Relaxed structures: P63/mmc Ru(10-10) on Pnma GeSe(100)

6 cells of Ru(10-10) on 4 of GeSe(100), with [1-21-1] along [021]; the film is strained by +4.1% and −3.8% in the plane and +0.5% along its normal. The learned potential PET-MAD placed the film on the substrate, for up to three pairs of terminations. DFT then relaxed up to 6 Å on each side of the interface, with the rest of the substrate held and the rest of the film rigid, and the same atoms of each slab alone.

The interface (Ge40Ru60Se40), relaxed in r2SCAN+rVV10:
140
Lattice="7.5709 4.5711 0 -7.5709 4.5711 0 0 0 50.4" pbc="T T F"
Ge -0.952 2.819 7.049
Ge 2.833 2.819 7.049
Ge -0.952 7.391 7.049
Ge 2.833 7.391 7.049
Se -6.628 4.536 7.261
Se -2.842 4.536 7.261
Se 0.943 4.536 7.261
Se 4.729 4.536 7.261
Se -0.948 2.262 9.522
Se 2.837 2.262 9.522
Se -0.948 6.833 9.522
Se 2.837 6.833 9.522
Ge -6.627 5.123 9.738
Ge -2.841 5.123 9.738
Ge 0.944 5.123 9.738
Ge 4.729 5.123 9.738
Ge -4.732 4.04 12.566
Ge -0.946 4.04 12.566
Ge 2.839 4.04 12.566
Ge 6.625 4.04 12.566
Se -2.839 2.337 12.833
Se 0.946 2.337 12.833
Se -2.839 6.908 12.833
Se 0.946 6.908 12.833
Se -4.732 4.623 15.062
Se -0.946 4.623 15.062
Se 2.839 4.623 15.062
Se 6.625 4.623 15.062
Ge -2.839 1.754 15.33
Ge 0.946 1.754 15.33
Ge -2.839 6.325 15.33
Ge 0.946 6.325 15.33
Ge -0.946 2.817 18.018
Ge 2.839 2.817 18.018
Ge -0.946 7.388 18.018
Ge 2.839 7.388 18.018
Se -6.625 4.519 18.286
Se -2.839 4.519 18.286
Se 0.946 4.519 18.286
Se 4.732 4.519 18.286
Se -0.946 2.234 20.514
Se 2.839 2.234 20.514
Se -0.946 6.805 20.514
Se 2.839 6.805 20.514
Ge -6.625 5.103 20.782
Ge -2.839 5.103 20.782
Ge 0.946 5.103 20.782
Ge 4.732 5.103 20.782
Ge -4.732 4.04 23.47
Ge -0.946 4.04 23.47
Ge 2.839 4.04 23.47
Ge 6.625 4.04 23.47
Se -2.839 2.337 23.738
Se 0.946 2.337 23.738
Se -2.839 6.908 23.738
Se 0.946 6.908 23.738
Se -4.732 4.623 25.966
Se -0.946 4.623 25.966
Se 2.839 4.623 25.966
Se 6.625 4.623 25.966
Ge -2.839 1.754 26.234
Ge 0.946 1.754 26.234
Ge -2.839 6.325 26.234
Ge 0.946 6.325 26.234
Ge -0.882 3.045 28.485
Ge 2.755 7.433 28.664
Ge -0.913 7.626 28.726
Ge 2.87 3.011 29.204
Se -2.932 4.437 29.173
Se 0.931 4.664 29.207
Se 4.826 4.698 29.188
Se -6.544 4.555 29.42
Se -1.541 6.78 31.072
Se -0.845 2.493 31.298
Se 2.906 6.436 31.296
Ge -2.717 4.032 31.755
Ge 4.819 5.012 31.842
Ge 0.206 5.334 31.751
Se 2.58 2.43 31.921
Ge -6.491 4.46 32.055
Ru -4.571 3.383 33.214
Ru 0.536 3.384 33.201
Ru -0.706 1.063 33.286
Ru -1.917 7.861 33.282
Ru 1.845 5.645 33.424
Ru -3.311 5.698 33.374
Ru -1.996 3.371 34.206
Ru 3.061 3.385 34.183
Ru -5.774 5.637 34.228
Ru -0.74 5.645 34.209
Ru 4.337 5.66 34.228
Ru 0.511 7.928 34.22
Ru -0.11 2.239 35.668
Ru -3.872 4.496 35.665
Ru 1.167 4.506 35.661
Ru 6.2 4.524 35.656
Ru -2.606 6.806 35.671
Ru 2.436 6.802 35.679
Ru -2.616 2.236 36.486
Ru 2.422 2.237 36.462
Ru -6.407 4.518 36.46
Ru -1.361 4.511 36.472
Ru 3.708 4.505 36.477
Ru -0.078 6.775 36.477
Ru -0.718 1.081 38.009
Ru -4.511 3.371 38.023
Ru 0.537 3.365 38.018
Ru -3.25 5.652 38.011
Ru 1.802 5.652 38.009
Ru -1.983 7.94 38.013
Ru 1.798 1.087 38.805
Ru -1.988 3.372 38.805
Ru 3.06 3.372 38.805
Ru -0.726 5.658 38.805
Ru 4.321 5.658 38.805
Ru 0.536 7.943 38.805
Ru -0.094 2.227 40.386
Ru -3.879 4.513 40.386
Ru 1.168 4.513 40.386
Ru 6.215 4.513 40.386
Ru -2.617 6.798 40.386
Ru 2.43 6.798 40.386
Ru -2.615 2.224 41.164
Ru 2.432 2.224 41.164
Ru -6.4 4.51 41.164
Ru -1.353 4.51 41.164
Ru 3.694 4.51 41.164
Ru -0.091 6.795 41.164
Ru -0.724 1.083 42.688
Ru -4.509 3.369 42.688
Ru 0.538 3.369 42.688
Ru -3.247 5.654 42.688
Ru 1.8 5.654 42.688
Ru -1.985 7.94 42.688
Ru 1.797 1.086 43.347
Ru -1.989 3.372 43.347
Ru 3.058 3.372 43.347
Ru -0.727 5.657 43.347
Ru 4.32 5.657 43.347
Ru 0.535 7.943 43.347

The strained slab of P63/mmc Ru(10-10) alone (Ru60), relaxed in r2SCAN+rVV10:
60
Lattice="7.5709 4.5711 0 -7.5709 4.5711 0 0 0 23.04" pbc="T T F"
Ru -0.73 1.088 6.572
Ru -4.514 3.373 6.572
Ru 0.533 3.372 6.572
Ru 5.581 3.372 6.572
Ru -3.253 5.659 6.572
Ru 1.794 5.659 6.572
Ru -1.988 3.369 7.251
Ru 3.059 3.369 7.251
Ru -5.774 5.654 7.251
Ru -0.726 5.654 7.251
Ru 4.321 5.654 7.251
Ru 0.535 7.941 7.251
Ru -0.095 2.227 8.786
Ru -3.881 4.513 8.786
Ru 1.166 4.513 8.787
Ru 6.214 4.513 8.786
Ru -2.619 6.799 8.786
Ru 2.428 6.798 8.786
Ru -2.621 2.23 9.556
Ru 2.426 2.23 9.556
Ru -6.406 4.516 9.556
Ru -1.359 4.516 9.556
Ru 3.688 4.516 9.556
Ru -0.097 6.801 9.555
Ru -0.728 1.086 11.131
Ru -4.513 3.372 11.131
Ru 0.534 3.371 11.131
Ru 5.581 3.371 11.131
Ru -3.251 5.657 11.131
Ru 1.796 5.657 11.131
Ru 1.795 1.087 11.904
Ru -1.99 3.373 11.904
Ru 3.057 3.373 11.904
Ru -0.728 5.658 11.904
Ru 4.319 5.658 11.904
Ru 0.533 7.944 11.904
Ru -0.096 2.228 13.485
Ru -3.882 4.513 13.485
Ru 1.165 4.513 13.485
Ru 6.213 4.513 13.485
Ru -2.62 6.799 13.485
Ru 2.427 6.799 13.485
Ru -2.618 2.225 14.263
Ru 2.43 2.225 14.263
Ru -6.403 4.51 14.263
Ru -1.356 4.51 14.263
Ru 3.692 4.51 14.263
Ru -0.094 6.796 14.263
Ru -0.726 1.083 15.786
Ru -4.512 3.369 15.786
Ru 0.535 3.369 15.786
Ru -3.25 5.654 15.786
Ru 1.797 5.654 15.786
Ru -1.988 7.94 15.786
Ru 1.794 1.087 16.446
Ru -1.991 3.372 16.446
Ru 3.056 3.372 16.446
Ru -0.73 5.658 16.446
Ru 4.318 5.658 16.446
Ru 0.532 7.943 16.446
